Relaxed structures from a DFT study of the fcc Al(111) / 8 F atoms per nm² / fcc Al(111) junction

They can include metastable forms and reference structures, such as a clean host or a free molecule. Learned potentials proposed many of the starting structures, and made any amorphous part.

The stack (Al91F5), relaxed in r2SCAN under constraints:
96
Lattice="8.4739 0 0 -4.237 7.3387 0 0 0 36" pbc="T T F"
Al 0 1.631 6.5
Al 2.825 1.631 6.5
Al 5.649 1.631 6.5
Al -1.412 4.077 6.5
Al 1.412 4.077 6.5
Al 4.237 4.077 6.5
Al -2.825 6.523 6.5
Al 0 6.523 6.5
Al 2.825 6.523 6.5
Al 1.412 0.815 8.806
Al 4.237 0.815 8.806
Al 7.062 0.815 8.806
Al 0 3.262 8.806
Al 2.825 3.262 8.806
Al 5.649 3.262 8.806
Al -1.412 5.708 8.806
Al 1.412 5.708 8.806
Al 4.237 5.708 8.806
Al -0.001 0.008 11.102
Al 2.826 0.009 11.094
Al 5.653 0.006 11.127
Al -1.415 2.449 11.124
Al 1.412 2.45 11.131
Al 4.241 2.449 11.111
Al -2.823 4.897 11.094
Al 0.008 4.899 11.114
Al 2.82 4.902 11.127
Al -0.017 1.641 13.438
Al 2.84 1.626 13.406
Al -1.434 4.104 13.431
Al 1.405 4.086 13.423
Al 4.258 4.094 13.412
Al -2.812 6.512 13.38
Al -0.028 6.554 13.423
Al 2.841 6.553 13.444
Al 5.647 1.644 13.492
Al 2.853 3.242 15.642
Al 1.43 0.763 15.659
Al -0.048 3.283 15.712
Al 1.368 5.735 15.66
Al 4.291 5.712 15.765
Al 4.219 0.816 15.946
Al 7.103 0.824 15.959
Al 5.654 3.256 15.963
Al -1.403 5.697 15.981
F 4.142 5.617 17.658
F 7.07 0.72 17.826
F 4.282 0.784 17.802
Al 1.389 2.341 17.788
F 5.6 3.296 17.841
F -1.495 5.718 17.847
Al 2.524 4.823 17.851
Al 4.219 0.826 19.654
Al 7.08 0.826 19.67
Al 5.638 3.225 19.692
Al -1.401 5.731 19.688
Al 1.437 0.772 19.918
Al -0.051 3.287 19.853
Al 2.833 3.209 19.956
Al 1.346 5.755 19.956
Al -0.01 1.642 22.134
Al 5.654 1.646 22.133
Al -1.442 4.11 22.131
Al 1.414 4.091 22.146
Al 4.265 4.11 22.106
Al -2.823 6.496 22.113
Al 2.865 6.56 22.08
Al 2.835 1.622 22.186
Al -0.02 6.555 22.183
Al 5.669 0.019 24.44
Al -1.399 2.467 24.449
Al 1.417 2.465 24.435
Al 0.018 4.912 24.446
Al 2.835 4.913 24.431
Al 0.011 0.027 24.45
Al 2.827 0.021 24.466
Al 4.249 2.474 24.452
Al -2.818 4.915 24.452
Al 1.421 0.831 26.748
Al 4.246 0.831 26.748
Al 7.07 0.831 26.748
Al 0.009 3.277 26.748
Al 2.833 3.277 26.748
Al 5.658 3.277 26.748
Al -1.404 5.723 26.748
Al 1.421 5.723 26.748
Al 4.246 5.723 26.748
Al 0.009 1.646 29.054
Al 2.833 1.646 29.054
Al 5.658 1.646 29.054
Al -1.404 4.092 29.054
Al 1.421 4.092 29.054
Al 4.246 4.092 29.054
Al -2.816 6.538 29.054
Al 0.009 6.538 29.054
Al 2.833 6.538 29.054

The stack (Al92F5), relaxed in r2SCAN under constraints:
97
Lattice="8.4739 0 0 -4.237 7.3387 0 0 0 36" pbc="T T F"
Al 0 1.631 6.5
Al 2.825 1.631 6.5
Al 5.649 1.631 6.5
Al -1.412 4.077 6.5
Al 1.412 4.077 6.5
Al 4.237 4.077 6.5
Al -2.825 6.523 6.5
Al 0 6.523 6.5
Al 2.825 6.523 6.5
Al 1.412 0.815 8.806
Al 4.237 0.815 8.806
Al 7.062 0.815 8.806
Al 0 3.262 8.806
Al 2.825 3.262 8.806
Al 5.649 3.262 8.806
Al -1.412 5.708 8.806
Al 1.412 5.708 8.806
Al 4.237 5.708 8.806
Al 2.826 0.008 11.105
Al 5.658 0.005 11.1
Al 8.464 0.004 11.104
Al -1.41 2.443 11.111
Al 1.414 2.448 11.12
Al 4.233 2.446 11.141
Al -2.83 4.901 11.097
Al 0.004 4.9 11.094
Al 2.827 4.906 11.106
Al 5.665 1.614 13.417
Al -1.397 4.078 13.364
Al 1.416 4.116 13.414
Al 4.219 4.116 13.416
Al 0.028 6.528 13.368
Al -2.856 6.553 13.393
Al 0 1.614 13.45
Al 2.81 1.632 13.465
Al 2.823 6.533 13.489
Al 5.663 3.285 15.585
Al -1.409 5.733 15.567
Al 4.261 0.777 15.721
Al 0.037 3.264 15.696
Al 2.805 3.294 15.741
Al 1.454 0.826 15.991
Al 7.062 0.819 15.966
Al 1.392 5.693 16.003
Al 4.254 5.69 15.991
F 1.438 0.79 17.841
F 7.109 0.782 17.838
Al 4.363 2.501 17.83
Al -1.48 3.73 17.822
F 1.367 5.709 17.854
F 4.279 5.735 17.856
F -1.473 5.567 18.093
Al 7.057 0.821 19.708
Al 1.443 0.853 19.692
Al 1.414 5.692 19.711
Al 4.222 5.692 19.723
Al 4.26 0.796 19.948
Al 2.806 3.288 19.93
Al 0.039 3.254 19.975
Al -1.405 5.754 19.97
Al 5.652 3.272 20.083
Al -0.005 1.62 22.208
Al 2.811 1.641 22.203
Al 5.669 1.617 22.244
Al 2.822 6.542 22.182
Al -2.844 6.554 22.221
Al -1.397 4.103 22.266
Al 1.418 4.116 22.251
Al 4.218 4.118 22.252
Al 0.019 6.526 22.262
Al 2.825 0.007 24.542
Al 5.655 0.005 24.549
Al 8.469 0.004 24.543
Al 1.412 2.45 24.535
Al 4.235 2.448 24.515
Al -1.41 2.45 24.535
Al -2.826 4.907 24.551
Al 0.001 4.904 24.556
Al 2.827 4.908 24.55
Al 1.412 0.818 26.842
Al 4.237 0.818 26.842
Al 7.061 0.818 26.842
Al 0 3.265 26.842
Al 2.824 3.265 26.842
Al 5.649 3.265 26.842
Al -1.413 5.711 26.842
Al 1.412 5.711 26.842
Al 4.237 5.711 26.842
Al 0 1.634 29.148
Al 2.824 1.634 29.148
Al 5.649 1.634 29.148
Al -1.413 4.08 29.148
Al 1.412 4.08 29.148
Al 4.237 4.08 29.148
Al -2.825 6.526 29.148
Al 0 6.526 29.148
Al 2.824 6.526 29.148

The stack (Al90F5), relaxed in r2SCAN under constraints:
95
Lattice="8.4739 0 0 -4.237 7.3387 0 0 0 36" pbc="T T F"
Al 0 1.631 6.5
Al 2.825 1.631 6.5
Al 5.649 1.631 6.5
Al -1.412 4.077 6.5
Al 1.412 4.077 6.5
Al 4.237 4.077 6.5
Al -2.825 6.523 6.5
Al 0 6.523 6.5
Al 2.825 6.523 6.5
Al 1.412 0.815 8.806
Al 4.237 0.815 8.806
Al 7.062 0.815 8.806
Al 0 3.262 8.806
Al 2.825 3.262 8.806
Al 5.649 3.262 8.806
Al -1.412 5.708 8.806
Al 1.412 5.708 8.806
Al 4.237 5.708 8.806
Al 2.837 0.006 11.104
Al 5.649 0.008 11.145
Al 8.462 0.006 11.104
Al 4.244 2.447 11.098
Al 7.055 2.447 11.098
Al 1.413 2.46 11.12
Al -2.824 4.891 11.078
Al 0.006 4.909 11.116
Al 2.819 4.909 11.116
Al -0.014 1.64 13.372
Al 2.84 1.64 13.372
Al -1.427 4.102 13.385
Al 1.413 4.103 13.406
Al 4.253 4.102 13.385
Al -2.824 6.51 13.355
Al 5.65 1.629 13.463
Al 0.012 6.522 13.559
Al 2.813 6.522 13.559
Al 1.413 0.786 15.611
Al -0.015 3.3 15.618
Al 2.841 3.3 15.619
Al 4.14 0.89 15.802
Al 7.16 0.89 15.802
Al 5.65 3.262 15.821
Al -1.441 5.709 15.798
Al 4.268 5.709 15.798
F 4.334 0.673 17.605
F 6.968 0.673 17.605
F -1.314 5.672 17.631
F 4.142 5.673 17.631
Al 1.413 2.476 17.68
F 5.651 3.232 17.662
Al 4.217 0.77 19.476
Al 7.084 0.77 19.477
Al 5.651 3.236 19.523
Al -1.396 5.669 19.497
Al 4.225 5.67 19.497
Al 1.414 0.726 19.722
Al -0.043 3.248 19.747
Al 2.871 3.248 19.747
Al 1.414 5.662 19.793
Al 5.651 1.61 21.932
Al -0.01 1.603 21.988
Al 2.837 1.603 21.988
Al -1.432 4.077 22.004
Al 1.414 4.051 22.024
Al 4.259 4.077 22.003
Al -2.823 6.482 22.008
Al -0.024 6.521 22
Al 2.851 6.521 22
Al 1.414 2.425 24.291
Al 4.24 2.43 24.304
Al 7.061 2.43 24.304
Al 0.003 4.878 24.312
Al 2.824 4.878 24.312
Al 5.65 4.878 24.331
Al -1.415 7.322 24.321
Al 1.414 7.324 24.299
Al 4.242 7.322 24.321
Al 1.414 0.802 26.622
Al 4.238 0.802 26.622
Al 7.063 0.802 26.622
Al 0.001 3.248 26.622
Al 2.826 3.248 26.622
Al 5.651 3.248 26.622
Al -1.411 5.694 26.622
Al 1.414 5.694 26.622
Al 4.238 5.694 26.622
Al 0.001 1.617 28.928
Al 2.826 1.617 28.928
Al 5.651 1.617 28.928
Al -1.411 4.064 28.928
Al 1.414 4.064 28.928
Al 4.238 4.064 28.928
Al -2.823 6.51 28.928
Al 0.001 6.51 28.928
Al 2.826 6.51 28.928

The stack (Al93F5), relaxed in r2SCAN under constraints:
98
Lattice="8.4739 0 0 -4.237 7.3387 0 0 0 36" pbc="T T F"
Al 0 1.631 6.5
Al 2.825 1.631 6.5
Al 5.649 1.631 6.5
Al -1.412 4.077 6.5
Al 1.412 4.077 6.5
Al 4.237 4.077 6.5
Al -2.825 6.523 6.5
Al 0 6.523 6.5
Al 2.825 6.523 6.5
Al 1.412 0.815 8.806
Al 4.237 0.815 8.806
Al 7.062 0.815 8.806
Al 0 3.262 8.806
Al 2.825 3.262 8.806
Al 5.649 3.262 8.806
Al -1.412 5.708 8.806
Al 1.412 5.708 8.806
Al 4.237 5.708 8.806
Al -0.004 0.009 11.119
Al 2.833 0.003 11.127
Al 4.238 2.449 11.113
Al -1.405 2.456 11.104
Al 1.411 2.452 11.122
Al -2.816 4.909 11.093
Al 0 4.91 11.096
Al 2.822 4.913 11.106
Al 1.419 7.338 11.125
Al -0.011 1.637 13.437
Al 2.827 1.624 13.422
Al 5.675 1.622 13.41
Al -1.401 4.104 13.376
Al 1.407 4.122 13.394
Al 4.242 4.12 13.353
Al -2.847 6.531 13.423
Al 0.03 6.538 13.47
Al 2.833 6.538 13.546
Al 2.855 3.344 15.597
Al 5.634 3.292 15.613
Al 1.384 0.825 15.73
Al 0 3.295 15.681
Al -1.436 5.719 15.687
Al 4.265 0.865 15.789
Al 7.049 0.878 16.117
Al 1.412 5.741 16.099
Al 4.261 5.719 16.141
Al 1.162 2.362 17.937
Al -1.076 4.305 17.941
F 7.033 0.893 17.993
F 1.457 5.708 17.988
F 4.237 5.678 18.003
Al -1.421 7.273 17.956
F 2.715 3.285 18.288
F 5.819 3.406 18.266
Al 7.066 0.86 19.877
Al 1.412 5.779 19.877
Al 4.267 5.785 19.881
Al 4.272 0.854 20.137
Al 5.65 3.291 20.15
Al 1.384 0.841 20.187
Al 0.006 3.29 20.241
Al 2.875 3.341 20.161
Al -1.412 5.749 20.231
Al 2.846 1.684 22.443
Al 0.044 6.568 22.433
Al 2.848 6.582 22.387
Al 0.009 1.668 22.477
Al 5.694 1.675 22.462
Al -1.399 4.131 22.497
Al 1.443 4.159 22.45
Al 4.264 4.154 22.47
Al -2.822 6.573 22.478
Al 2.86 0.052 24.747
Al 5.68 0.046 24.755
Al 0.025 0.053 24.765
Al -1.381 2.503 24.778
Al 1.442 2.503 24.754
Al 4.264 2.499 24.756
Al -2.794 4.949 24.779
Al 0.03 4.949 24.77
Al 2.851 4.95 24.765
Al 1.446 0.869 27.062
Al 4.27 0.869 27.062
Al 7.095 0.869 27.062
Al 0.033 3.315 27.062
Al 2.858 3.315 27.062
Al 5.683 3.315 27.062
Al -1.379 5.761 27.062
Al 1.446 5.761 27.062
Al 4.27 5.761 27.062
Al 0.033 1.684 29.368
Al 2.858 1.684 29.368
Al 5.683 1.684 29.368
Al -1.379 4.13 29.368
Al 1.446 4.13 29.368
Al 4.27 4.13 29.368
Al -2.791 6.577 29.368
Al 0.033 6.577 29.368
Al 2.858 6.577 29.368

One of the parted halves (Al46F5), relaxed in r2SCAN with the first 18 atoms held:
51
Lattice="8.4739 0 0 -4.237 7.3387 0 0 0 36" pbc="T T F"
Al 0 1.631 6.5
Al 2.825 1.631 6.5
Al 5.649 1.631 6.5
Al -1.412 4.077 6.5
Al 1.412 4.077 6.5
Al 4.237 4.077 6.5
Al -2.825 6.523 6.5
Al 0 6.523 6.5
Al 2.825 6.523 6.5
Al 1.412 0.815 8.806
Al 4.237 0.815 8.806
Al 7.062 0.815 8.806
Al 0 3.262 8.806
Al 2.825 3.262 8.806
Al 5.649 3.262 8.806
Al -1.412 5.708 8.806
Al 1.412 5.708 8.806
Al 4.237 5.708 8.806
Al 0.002 -0.001 11.126
Al 5.649 0.003 11.129
Al 1.407 2.446 11.118
Al 4.243 2.447 11.119
Al -1.412 2.457 11.128
Al -2.82 4.903 11.119
Al -0.001 4.899 11.117
Al 2.827 4.907 11.121
Al -1.416 7.336 11.113
Al 2.82 1.63 13.388
Al 5.668 1.63 13.436
Al -1.414 4.103 13.441
Al 1.392 4.099 13.39
Al 4.243 4.09 13.392
Al -0.009 6.527 13.44
Al -0.009 1.623 13.451
Al -2.801 6.522 13.513
Al 2.838 6.557 13.468
Al 2.805 3.265 15.635
Al 4.282 0.806 15.73
Al 5.672 3.218 15.729
Al -0.033 3.306 15.734
Al 1.349 5.704 15.738
Al 1.463 0.921 15.805
Al 4.172 5.593 15.81
Al 7.068 0.805 16.206
Al -1.438 5.713 16.178
F 1.497 0.979 17.698
F 4.129 5.544 17.703
F -1.959 6.017 17.932
F 7.587 0.506 17.963
Al -3.54 6.931 18.446
F -3.527 6.928 20.076

One of the parted halves (Al46F4), relaxed in r2SCAN with the first 18 atoms held:
50
Lattice="8.4739 0 0 -4.237 7.3387 0 0 0 36" pbc="T T F"
Al 0 1.631 6.5
Al 2.825 1.631 6.5
Al 5.649 1.631 6.5
Al -1.412 4.077 6.5
Al 1.412 4.077 6.5
Al 4.237 4.077 6.5
Al -2.825 6.523 6.5
Al 0 6.523 6.5
Al 2.825 6.523 6.5
Al 1.412 0.815 8.806
Al 4.237 0.815 8.806
Al 7.062 0.815 8.806
Al 0 3.262 8.806
Al 2.825 3.262 8.806
Al 5.649 3.262 8.806
Al -1.412 5.708 8.806
Al 1.412 5.708 8.806
Al 4.237 5.708 8.806
Al 0.006 0.002 11.129
Al 2.82 0.002 11.128
Al 5.65 0.003 11.131
Al -1.411 2.453 11.138
Al 1.413 2.452 11.125
Al 4.238 2.453 11.138
Al -2.824 4.903 11.134
Al 0 4.897 11.124
Al 2.826 4.897 11.124
Al 0.015 1.637 13.445
Al 2.812 1.637 13.444
Al 5.65 1.642 13.429
Al -1.411 4.106 13.449
Al 1.414 4.089 13.433
Al 4.238 4.107 13.448
Al -0.011 6.528 13.443
Al 2.838 6.528 13.444
Al -2.823 6.54 13.518
Al 4.24 0.817 15.75
Al 7.062 0.816 15.751
Al 0.007 3.264 15.761
Al 2.821 3.264 15.76
Al 5.651 3.258 15.754
Al 1.414 5.702 15.757
Al 1.414 0.868 15.994
Al -1.369 5.682 15.988
Al 4.196 5.681 15.987
F 1.414 0.731 18.016
F -1.48 5.75 18.019
F 4.309 5.747 18.019
Al -2.823 6.521 18.759
F -2.825 6.526 20.387

One of the parted halves (Al45F), relaxed in r2SCAN with the first 18 atoms held:
46
Lattice="8.4739 0 0 -4.237 7.3387 0 0 0 36" pbc="T T F"
Al 1.414 0.822 26.635
Al 4.239 0.822 26.635
Al 7.064 0.822 26.635
Al 0.002 3.269 26.635
Al 2.827 3.269 26.635
Al 5.651 3.269 26.635
Al -1.41 5.715 26.635
Al 1.414 5.715 26.635
Al 4.239 5.715 26.635
Al 0.002 1.638 28.942
Al 2.827 1.638 28.942
Al 5.651 1.638 28.942
Al -1.41 4.084 28.942
Al 1.414 4.084 28.942
Al 4.239 4.084 28.942
Al -2.823 6.53 28.942
Al 0.002 6.53 28.942
Al 2.827 6.53 28.942
F 2.826 3.265 17.439
Al 2.827 3.269 19.118
Al 7.064 0.821 19.648
Al -1.41 5.713 19.643
Al 1.407 0.819 19.651
Al 4.246 0.819 19.651
Al 0.001 3.264 19.656
Al 5.653 3.264 19.656
Al 1.415 5.721 19.652
Al 4.238 5.721 19.652
Al 0.003 1.65 21.997
Al 5.65 1.65 21.997
Al 2.827 1.675 21.967
Al -1.41 4.096 21.996
Al 1.433 4.087 21.974
Al 4.22 4.087 21.973
Al -2.822 6.541 21.993
Al 0.001 6.541 21.993
Al 2.827 6.544 21.997
Al 0.003 0.014 24.307
Al 2.827 0.019 24.3
Al 5.651 0.014 24.307
Al -1.41 2.461 24.312
Al 1.416 2.458 24.314
Al 4.238 2.458 24.314
Al -2.823 4.905 24.304
Al 0.003 4.905 24.304
Al 2.827 4.907 24.318

One of the parted halves (Al45), relaxed in r2SCAN with the first 18 atoms held:
45
Lattice="8.4739 0 0 -4.237 7.3387 0 0 0 36" pbc="T T F"
Al 0 1.631 6.5
Al 2.825 1.631 6.5
Al 5.649 1.631 6.5
Al -1.412 4.077 6.5
Al 1.412 4.077 6.5
Al 4.237 4.077 6.5
Al -2.825 6.523 6.5
Al 0 6.523 6.5
Al 2.825 6.523 6.5
Al 1.412 0.815 8.806
Al 4.237 0.815 8.806
Al 7.062 0.815 8.806
Al 0 3.262 8.806
Al 2.825 3.262 8.806
Al 5.649 3.262 8.806
Al -1.412 5.708 8.806
Al 1.412 5.708 8.806
Al 4.237 5.708 8.806
Al 0 0.006 11.135
Al 2.825 0.007 11.134
Al 5.65 0.007 11.134
Al -1.413 2.453 11.135
Al 1.412 2.453 11.134
Al 4.237 2.453 11.135
Al -2.824 4.899 11.134
Al 0 4.899 11.135
Al 2.825 4.899 11.134
Al 0.001 1.643 13.462
Al 2.825 1.644 13.462
Al 5.65 1.644 13.462
Al -1.413 4.09 13.462
Al 1.412 4.09 13.461
Al 4.237 4.09 13.462
Al -2.824 6.536 13.462
Al 0 6.536 13.462
Al 2.825 6.536 13.462
Al 1.413 0.821 15.822
Al 4.237 0.821 15.823
Al 7.062 0.82 15.823
Al 0.001 3.267 15.822
Al 2.825 3.267 15.823
Al 5.65 3.266 15.822
Al -1.413 5.714 15.822
Al 1.412 5.713 15.823
Al 4.236 5.713 15.822

One of the parted halves (Al46F5), relaxed in r2SCAN with the first 18 atoms held:
51
Lattice="8.4739 0 0 -4.237 7.3387 0 0 0 36" pbc="T T F"
Al 1.414 0.822 26.635
Al 4.239 0.822 26.635
Al 7.064 0.822 26.635
Al 0.002 3.269 26.635
Al 2.827 3.269 26.635
Al 5.651 3.269 26.635
Al -1.41 5.715 26.635
Al 1.414 5.715 26.635
Al 4.239 5.715 26.635
Al 0.002 1.638 28.942
Al 2.827 1.638 28.942
Al 5.651 1.638 28.942
Al -1.41 4.084 28.942
Al 1.414 4.084 28.942
Al 4.239 4.084 28.942
Al -2.823 6.53 28.942
Al 0.002 6.53 28.942
Al 2.827 6.53 28.942
F 2.808 6.536 15.122
Al 2.825 6.524 16.746
F 7.064 0.709 17.539
F 4.17 5.745 17.488
F 1.5 5.767 17.535
F 0.072 3.219 17.675
Al 0.008 3.26 19.361
Al 7.051 0.84 19.522
Al 1.39 5.707 19.521
Al 4.31 5.666 19.482
Al 1.447 0.796 19.74
Al 4.241 0.816 19.743
Al 2.856 3.248 19.74
Al 5.665 3.25 19.738
Al -1.394 5.707 19.734
Al 2.833 6.539 21.945
Al 2.83 1.643 22.044
Al 5.666 1.636 22.036
Al -0.011 1.668 21.971
Al -1.39 4.083 22.019
Al 1.394 4.1 21.973
Al 4.245 4.11 22.017
Al -2.831 6.527 22.022
Al 0.018 6.534 22.037
Al -0.001 0.013 24.311
Al 2.826 0.008 24.32
Al 5.661 0.006 24.324
Al -1.404 2.455 24.329
Al 1.412 2.458 24.312
Al 4.241 2.46 24.317
Al -2.82 4.901 24.324
Al 0.007 4.9 24.334
Al 2.826 4.905 24.309

One of the parted halves (Al46F5), relaxed in r2SCAN with the first 18 atoms held:
51
Lattice="8.4739 0 0 -4.237 7.3387 0 0 0 36" pbc="T T F"
Al 0 1.631 6.5
Al 2.825 1.631 6.5
Al 5.649 1.631 6.5
Al -1.412 4.077 6.5
Al 1.412 4.077 6.5
Al 4.237 4.077 6.5
Al -2.825 6.523 6.5
Al 0 6.523 6.5
Al 2.825 6.523 6.5
Al 1.412 0.815 8.806
Al 4.237 0.815 8.806
Al 7.062 0.815 8.806
Al 0 3.262 8.806
Al 2.825 3.262 8.806
Al 5.649 3.262 8.806
Al -1.412 5.708 8.806
Al 1.412 5.708 8.806
Al 4.237 5.708 8.806
Al 2.83 0.001 11.119
Al 5.649 0.011 11.129
Al 8.468 0.001 11.12
Al -1.417 2.458 11.119
Al 1.41 2.461 11.121
Al 4.238 2.454 11.117
Al -2.82 4.89 11.114
Al -0.002 4.892 11.126
Al 2.825 4.896 11.129
Al -0.005 1.647 13.392
Al 2.845 1.655 13.39
Al 5.651 1.659 13.44
Al 4.247 4.084 13.44
Al -2.819 6.525 13.389
Al 2.806 6.525 13.439
Al -1.436 4.078 13.515
Al 1.4 4.113 13.466
Al 0.01 6.517 13.451
Al 1.433 0.824 15.636
Al 7.042 0.778 15.731
Al 4.272 0.866 15.734
Al 2.891 3.262 15.738
Al 4.194 5.703 15.731
Al 0.07 3.154 15.81
Al -1.461 5.821 15.806
Al 5.678 3.272 16.182
Al 1.409 5.705 16.205
F 0.112 3.106 17.701
F -1.494 5.878 17.698
F 6.202 3.578 17.935
F 0.891 5.407 17.961
Al -0.693 4.492 18.447
F -0.705 4.485 20.077

One of the parted halves (Al45), relaxed in r2SCAN with the first 18 atoms held:
45
Lattice="8.4739 0 0 -4.237 7.3387 0 0 0 36" pbc="T T F"
Al 1.414 0.822 26.635
Al 4.239 0.822 26.635
Al 7.064 0.822 26.635
Al 0.002 3.269 26.635
Al 2.827 3.269 26.635
Al 5.651 3.269 26.635
Al -1.41 5.715 26.635
Al 1.414 5.715 26.635
Al 4.239 5.715 26.635
Al 0.002 1.638 28.942
Al 2.827 1.638 28.942
Al 5.651 1.638 28.942
Al -1.41 4.084 28.942
Al 1.414 4.084 28.942
Al 4.239 4.084 28.942
Al -2.823 6.53 28.942
Al 0.002 6.53 28.942
Al 2.827 6.53 28.942
Al 1.415 0.826 19.622
Al 4.24 0.826 19.621
Al 7.065 0.825 19.62
Al 0.002 3.272 19.622
Al 2.827 3.272 19.621
Al 5.653 3.272 19.622
Al -1.409 5.718 19.622
Al 1.415 5.718 19.622
Al 4.24 5.718 19.621
Al 0.003 1.649 21.981
Al 2.827 1.649 21.981
Al 5.652 1.649 21.981
Al -1.41 4.095 21.982
Al 1.415 4.095 21.981
Al 4.239 4.096 21.981
Al -2.822 6.541 21.981
Al 0.002 6.541 21.981
Al 2.827 6.542 21.981
Al 0.002 0.013 24.307
Al 2.827 0.013 24.308
Al 5.651 0.013 24.308
Al -1.41 2.459 24.307
Al 1.415 2.459 24.308
Al 4.239 2.459 24.307
Al -2.823 4.905 24.308
Al 0.002 4.905 24.307
Al 2.827 4.905 24.308

One of the parted halves (Al46F4), relaxed in r2SCAN with the first 18 atoms held:
50
Lattice="8.4739 0 0 -4.237 7.3387 0 0 0 36" pbc="T T F"
Al 0 1.631 6.5
Al 2.825 1.631 6.5
Al 5.649 1.631 6.5
Al -1.412 4.077 6.5
Al 1.412 4.077 6.5
Al 4.237 4.077 6.5
Al -2.825 6.523 6.5
Al 0 6.523 6.5
Al 2.825 6.523 6.5
Al 1.412 0.815 8.806
Al 4.237 0.815 8.806
Al 7.062 0.815 8.806
Al 0 3.262 8.806
Al 2.825 3.262 8.806
Al 5.649 3.262 8.806
Al -1.412 5.708 8.806
Al 1.412 5.708 8.806
Al 4.237 5.708 8.806
Al -0.001 0.003 11.131
Al 2.829 0.002 11.129
Al 5.644 0.002 11.129
Al -1.413 2.452 11.138
Al 1.412 2.452 11.138
Al 4.236 2.452 11.125
Al -2.825 4.897 11.124
Al -0.001 4.902 11.134
Al 2.823 4.896 11.124
Al -0.001 1.641 13.43
Al 2.837 1.636 13.445
Al 5.635 1.636 13.444
Al -1.414 4.106 13.449
Al 1.411 4.106 13.449
Al 4.236 4.088 13.433
Al -2.813 6.527 13.444
Al 2.811 6.527 13.444
Al -0.001 6.539 13.519
Al 1.409 0.816 15.75
Al 7.06 0.815 15.751
Al -0.002 3.256 15.753
Al 2.828 3.263 15.76
Al 5.642 3.263 15.76
Al 4.235 5.701 15.757
Al 4.235 0.867 15.993
Al -1.457 5.681 15.989
Al 1.452 5.681 15.989
F 4.234 0.73 18.02
F -1.345 5.747 18.017
F 1.339 5.747 18.016
Al -0.003 6.519 18.759
F -0.003 6.516 20.387

One of the parted halves (Al45F), relaxed in r2SCAN with the first 18 atoms held:
46
Lattice="8.4739 0 0 -4.237 7.3387 0 0 0 36" pbc="T T F"
Al 1.414 0.822 26.635
Al 4.239 0.822 26.635
Al 7.064 0.822 26.635
Al 0.002 3.269 26.635
Al 2.827 3.269 26.635
Al 5.651 3.269 26.635
Al -1.41 5.715 26.635
Al 1.414 5.715 26.635
Al 4.239 5.715 26.635
Al 0.002 1.638 28.942
Al 2.827 1.638 28.942
Al 5.651 1.638 28.942
Al -1.41 4.084 28.942
Al 1.414 4.084 28.942
Al 4.239 4.084 28.942
Al -2.823 6.53 28.942
Al 0.002 6.53 28.942
Al 2.827 6.53 28.942
F 5.651 3.266 17.439
Al 5.651 3.269 19.118
Al 1.414 0.821 19.647
Al 1.414 5.713 19.643
Al 4.232 0.82 19.652
Al 7.071 0.82 19.651
Al 0.004 3.264 19.656
Al 2.825 3.264 19.656
Al -1.411 5.721 19.652
Al 4.24 5.721 19.652
Al 0.001 1.65 21.997
Al 2.828 1.65 21.997
Al 5.651 1.675 21.967
Al -1.429 4.087 21.973
Al 1.414 4.096 21.996
Al 4.258 4.087 21.974
Al -2.823 6.544 21.997
Al 0.003 6.541 21.993
Al 2.826 6.541 21.993
Al 0.001 0.014 24.307
Al 2.827 0.014 24.307
Al 5.651 0.019 24.3
Al -1.412 2.458 24.314
Al 1.414 2.461 24.312
Al 4.24 2.458 24.314
Al -2.823 4.907 24.318
Al 0.001 4.905 24.304
Al 2.827 4.905 24.304

One of the parted halves (Al44), relaxed in r2SCAN with the first 18 atoms held:
44
Lattice="8.4739 0 0 -4.237 7.3387 0 0 0 36" pbc="T T F"
Al 0 1.631 6.5
Al 2.825 1.631 6.5
Al 5.649 1.631 6.5
Al -1.412 4.077 6.5
Al 1.412 4.077 6.5
Al 4.237 4.077 6.5
Al -2.825 6.523 6.5
Al 0 6.523 6.5
Al 2.825 6.523 6.5
Al 1.412 0.815 8.806
Al 4.237 0.815 8.806
Al 7.062 0.815 8.806
Al 0 3.262 8.806
Al 2.825 3.262 8.806
Al 5.649 3.262 8.806
Al -1.412 5.708 8.806
Al 1.412 5.708 8.806
Al 4.237 5.708 8.806
Al 0 0.016 11.117
Al 2.826 0.008 11.133
Al 5.649 0.008 11.133
Al -1.411 2.452 11.126
Al 1.411 2.452 11.126
Al 4.237 2.455 11.128
Al -2.825 4.894 11.125
Al 0 4.902 11.132
Al 2.826 4.894 11.126
Al 0 1.635 13.433
Al 2.821 1.633 13.433
Al 5.653 1.633 13.433
Al -1.416 4.077 13.438
Al 1.419 4.077 13.439
Al 0.001 6.52 13.437
Al 4.238 4.091 13.467
Al -2.832 6.524 13.468
Al 2.833 6.525 13.468
Al 1.422 0.817 15.775
Al 4.238 0.814 15.765
Al 7.052 0.817 15.775
Al 0 3.238 15.8
Al 2.811 3.233 15.776
Al 5.664 3.235 15.775
Al -1.402 5.693 15.765
Al 1.405 5.693 15.768

One of the parted halves (Al47F5), relaxed in r2SCAN with the first 18 atoms held:
52
Lattice="8.4739 0 0 -4.237 7.3387 0 0 0 36" pbc="T T F"
Al 1.414 0.822 26.635
Al 4.239 0.822 26.635
Al 7.064 0.822 26.635
Al 0.002 3.269 26.635
Al 2.827 3.269 26.635
Al 5.651 3.269 26.635
Al -1.41 5.715 26.635
Al 1.414 5.715 26.635
Al 4.239 5.715 26.635
Al 0.002 1.638 28.942
Al 2.827 1.638 28.942
Al 5.651 1.638 28.942
Al -1.41 4.084 28.942
Al 1.414 4.084 28.942
Al 4.239 4.084 28.942
Al -2.823 6.53 28.942
Al 0.002 6.53 28.942
Al 2.827 6.53 28.942
F 5.028 1.899 14.904
F 0.269 2.491 16.319
Al 4.517 2.143 16.426
F 2.858 2.663 16.456
F 4.419 0.757 17.429
F 5.444 3.238 17.359
Al 1.361 2.483 17.564
Al 4.259 0.768 19.442
Al 5.65 3.3 19.377
Al 1.428 0.759 19.598
Al 7.078 0.824 19.68
Al -0.061 3.314 19.717
Al 2.882 3.286 19.728
Al -1.407 5.708 19.686
Al 1.435 5.694 19.677
Al 4.232 5.714 19.699
Al 0.01 1.645 21.973
Al 2.83 1.626 21.955
Al 5.634 1.664 21.957
Al -1.432 4.092 22.009
Al 1.415 4.095 21.999
Al 4.261 4.089 22.012
Al -2.822 6.54 22.004
Al 2.828 6.543 22.02
Al 0.007 6.555 22.006
Al 0.005 0.013 24.321
Al 2.825 0.013 24.321
Al 5.651 0.017 24.316
Al -1.408 2.455 24.31
Al 1.418 2.456 24.305
Al 4.238 2.457 24.322
Al -2.821 4.913 24.331
Al 0.005 4.909 24.312
Al 2.824 4.907 24.319
